Relaxed point defects in HfNi5B2O10 (Pbam)

Each is one defect in a periodic cell, named by the atoms that it adds and removes. Nearby atoms may have rearranged, and its site needn't be the most stable one. Unless it was free, the lattice is the bulk crystal's, which may come from another functional.

One O vacancy (B12Hf6Ni30O59), relaxed in r2SCAN+U:
107
Lattice="0 0 9.285 9.179 0 12.3799 9.179 12.5165 12.3799" pbc="T T T"
O 1.314 0.611 4.642
O 3.411 1.778 4.641
B 2.068 1.852 4.642
Ni 4.558 2.684 6.188
O 3.664 4.481 6.181
Ni 4.588 0.005 7.737
O 1.309 0.625 7.733
O 3.402 1.792 7.74
B 2.059 1.87 7.743
O 5.601 0.984 9.287
Ni 4.547 2.69 9.285
O 3.604 4.494 9.286
Hf 4.59 6.26 9.285
Ni 4.591 0.004 10.832
O 1.309 0.625 10.836
Ni 6.878 1.488 10.833
O 3.403 1.793 10.83
B 2.06 1.869 10.827
O 5.928 3.277 10.825
B 6.657 4.41 10.836
O 8.003 4.488 10.843
O 5.901 5.647 10.831
Ni 6.904 7.727 10.835
O 7.847 9.521 10.84
Hf 9.174 0.025 12.38
O 5.61 0.981 12.378
O 8.258 1.801 12.379
Ni 4.56 2.684 12.381
O 3.669 4.481 12.388
O 8.201 7.198 12.379
Ni 4.595 -0.001 13.927
Ni 6.88 1.489 13.925
O 5.937 3.278 13.927
B 6.661 4.415 13.921
O 8.008 4.491 13.917
O 5.909 5.655 13.926
Ni 9.187 6.23 13.92
Ni 6.903 7.725 13.927
O 7.849 9.52 13.919
O 5.606 0.98 15.473
O 8.247 1.776 15.477
Ni 9.149 3.573 15.473
O 10.193 5.279 15.471
O 8.168 7.229 15.474
Ni 9.211 8.935 15.472
O 10.114 10.737 15.475
Hf 9.18 12.514 15.474
Ni 6.871 1.48 17.024
O 10.516 2.986 17.022
O 5.918 3.27 17.029
B 6.653 4.401 17.025
O 7.995 4.475 17.021
Ni 11.465 4.774 17.022
O 5.897 5.642 17.027
Ni 9.178 6.256 17.022
O 12.453 6.873 17.024
Ni 6.895 7.737 17.02
O 10.359 8.039 17.024
B 11.701 8.115 17.023
O 12.435 9.246 17.02
O 7.844 9.526 17.023
Ni 11.489 11.037 17.021
O 8.246 1.775 18.568
Ni 9.149 3.572 18.571
O 10.189 5.279 18.575
Hf 13.761 6.252 18.571
O 8.162 7.23 18.571
Ni 9.21 8.935 18.573
O 10.113 10.736 18.57
O 12.756 11.541 18.57
Hf 9.182 12.513 18.57
O 10.502 3.002 20.131
Ni 9.186 6.229 20.124
O 12.458 6.875 20.117
O 10.361 8.027 20.122
B 11.703 8.114 20.118
O 12.43 9.249 20.117
Ni 11.483 11.041 20.12
Ni 11.425 4.791 20.154
Ni 9.189 3.681 21.665
O 14.696 8.034 21.666
Ni 9.218 8.938 21.664
Ni 13.799 9.839 21.665
O 10.11 10.751 21.665
O 12.755 11.545 21.665
O 10.503 3.002 23.198
Ni 11.425 4.79 23.175
O 12.457 6.877 23.212
O 10.361 8.029 23.206
B 11.703 8.116 23.211
O 12.431 9.25 23.214
O 14.954 10.735 23.212
B 16.297 10.658 23.216
Ni 11.484 11.042 23.21
O 17.05 11.9 23.212
Hf 13.754 6.257 24.76
O 14.722 8.028 24.759
Ni 13.806 9.831 24.758
O 12.758 11.54 24.759
O 14.955 10.733 26.306
B 16.298 10.656 26.303
O 17.051 11.899 26.306
O 14.707 8.032 27.853
Ni 13.802 9.833 27.855
O 14.95 10.738 29.403
B 16.292 10.66 29.403
O 17.048 11.901 29.402
